Relaxed structures: YFeB

Biaxial strain was applied to YFeB in the (001) plane. Positive strain is tensile. Indices refer to the conventional cell of the ordered crystal (P4/nmm). The atoms and the rest of the lattice relaxed, so that the only stress is the imposed one.

YFeB (P4/nmm), spin-polarized, relaxed in MS1 (VASP) (doubtful):
{"group": "P4/nmm", "origin": 2, "cell": {"a": 3.459, "c": 7.954}, "sites": [["B", "2c", 0.25, 0.25, 0.1472], ["Fe", "2a", 0.25, 0.75, 0], ["Y", "2c", 0.25, 0.25, 0.6946]]}

YFeB (P4/nmm), +1% biaxial strain in the (001) plane, spin-polarized, relaxed in PBEsol (VASP):
{"group": "P4/nmm", "origin": 2, "cell": {"a": 3.561, "c": 7.444}, "sites": [["B", "2c", 0.25, 0.25, 0.1263], ["Fe", "2a", 0.25, 0.75, 0], ["Y", "2c", 0.25, 0.25, 0.7006]]}

YFeB (P4/nmm), +1% biaxial strain in the (001) plane, spin-polarized, relaxed in LDA (GPAW) (doubtful):
{"group": "P4/nmm", "origin": 2, "cell": {"a": 3.548, "c": 7.267}, "sites": [["B", "2c", 0.25, 0.25, 0.1257], ["Fe", "2a", 0.25, 0.75, 0], ["Y", "2c", 0.25, 0.25, 0.7014]]}

YFeB (P4/nmm), +1% biaxial strain in the (001) plane, spin-polarized, relaxed in r2SCAN+rVV10 (VASP) (doubtful):
{"group": "P4/nmm", "origin": 2, "cell": {"a": 3.469, "c": 7.92}, "sites": [["B", "2c", 0.25, 0.25, 0.147], ["Fe", "2a", 0.25, 0.75, 0], ["Y", "2c", 0.25, 0.25, 0.6918]]}

YFeB (P4/nmm), +1% biaxial strain in the (001) plane, spin-polarized, relaxed in MS1 (VASP) (doubtful):
{"group": "P4/nmm", "origin": 2, "cell": {"a": 3.495, "c": 7.893}, "sites": [["B", "2c", 0.25, 0.25, 0.1462], ["Fe", "2a", 0.25, 0.75, 0], ["Y", "2c", 0.25, 0.25, 0.6948]]}

YFeB (P4/nmm), +2% biaxial strain in the (001) plane, spin-polarized, relaxed in PBEsol (VASP) (doubtful):
{"group": "P4/nmm", "origin": 2, "cell": {"a": 3.596, "c": 7.363}, "sites": [["B", "2c", 0.25, 0.25, 0.1217], ["Fe", "2a", 0.25, 0.75, 0], ["Y", "2c", 0.25, 0.25, 0.704]]}

YFeB (P4/nmm), +2% biaxial strain in the (001) plane, spin-polarized, relaxed in LDA (GPAW):
{"group": "P4/nmm", "origin": 2, "cell": {"a": 3.583, "c": 7.175}, "sites": [["B", "2c", 0.25, 0.25, 0.1238], ["Fe", "2a", 0.25, 0.75, 0], ["Y", "2c", 0.25, 0.25, 0.7024]]}

YFeB (P4/nmm), +2% biaxial strain in the (001) plane, spin-polarized, relaxed in r2SCAN+rVV10 (VASP) (doubtful):
{"group": "P4/nmm", "origin": 2, "cell": {"a": 3.503, "c": 7.856}, "sites": [["B", "2c", 0.25, 0.25, 0.1454], ["Fe", "2a", 0.25, 0.75, 0], ["Y", "2c", 0.25, 0.25, 0.6921]]}

YFeB (P4/nmm), +2% biaxial strain in the (001) plane, spin-polarized, relaxed in MS1 (VASP) (doubtful):
{"group": "P4/nmm", "origin": 2, "cell": {"a": 3.529, "c": 7.834}, "sites": [["B", "2c", 0.25, 0.25, 0.1453], ["Fe", "2a", 0.25, 0.75, 0], ["Y", "2c", 0.25, 0.25, 0.6949]]}

YFeB (P4/nmm), +3% biaxial strain in the (001) plane, spin-polarized, relaxed in PBEsol (VASP) (doubtful):
{"group": "P4/nmm", "origin": 2, "cell": {"a": 3.631, "c": 7.298}, "sites": [["B", "2c", 0.25, 0.25, 0.119], ["Fe", "2a", 0.25, 0.75, 0], ["Y", "2c", 0.25, 0.25, 0.7056]]}

YFeB (P4/nmm), +3% biaxial strain in the (001) plane, spin-polarized, relaxed in LDA (GPAW):
{"group": "P4/nmm", "origin": 2, "cell": {"a": 3.618, "c": 7.017}, "sites": [["B", "2c", 0.25, 0.25, 0.1238], ["Fe", "2a", 0.25, 0.75, 0], ["Y", "2c", 0.25, 0.25, 0.7019]]}

YFeB (P4/nmm), +3% biaxial strain in the (001) plane, spin-polarized, relaxed in r2SCAN+rVV10 (VASP) (doubtful):
{"group": "P4/nmm", "origin": 2, "cell": {"a": 3.538, "c": 7.795}, "sites": [["B", "2c", 0.25, 0.25, 0.1439], ["Fe", "2a", 0.25, 0.75, 0], ["Y", "2c", 0.25, 0.25, 0.6926]]}

YFeB (P4/nmm), +3% biaxial strain in the (001) plane, spin-polarized, relaxed in MS1 (VASP) (doubtful):
{"group": "P4/nmm", "origin": 2, "cell": {"a": 3.564, "c": 7.674}, "sites": [["B", "2c", 0.25, 0.25, 0.1283], ["Fe", "2a", 0.25, 0.75, 0], ["Y", "2c", 0.25, 0.25, 0.6989]]}

YFeB (P4/nmm), +3% biaxial strain in the (001) plane, other dimensions held, spin-polarized, relaxed in PBEsol (VASP) (doubtful):
{"group": "P4/nmm", "origin": 2, "cell": {"a": 3.631, "c": 7.51}, "sites": [["B", "2c", 0.25, 0.25, 0.1148], ["Fe", "2a", 0.25, 0.75, 0], ["Y", "2c", 0.25, 0.25, 0.7108]]}

YFeB (P4/nmm), +3% biaxial strain in the (001) plane, other dimensions held, spin-polarized, relaxed in LDA (GPAW):
{"group": "P4/nmm", "origin": 2, "cell": {"a": 3.618, "c": 7.341}, "sites": [["B", "2c", 0.25, 0.25, 0.116], ["Fe", "2a", 0.25, 0.75, 0], ["Y", "2c", 0.25, 0.25, 0.7094]]}

YFeB (P4/nmm), +3% biaxial strain in the (001) plane, other dimensions held, spin-polarized, relaxed in r2SCAN+rVV10 (VASP) (doubtful):
{"group": "P4/nmm", "origin": 2, "cell": {"a": 3.538, "c": 8.009}, "sites": [["B", "2c", 0.25, 0.25, 0.1413], ["Fe", "2a", 0.25, 0.75, 0], ["Y", "2c", 0.25, 0.25, 0.6969]]}

YFeB (P4/nmm), +3% biaxial strain in the (001) plane, other dimensions held, spin-polarized, relaxed in MS1 (VASP) (doubtful):
{"group": "P4/nmm", "origin": 2, "cell": {"a": 3.564, "c": 7.966}, "sites": [["B", "2c", 0.25, 0.25, 0.1412], ["Fe", "2a", 0.25, 0.75, 0], ["Y", "2c", 0.25, 0.25, 0.6995]]}
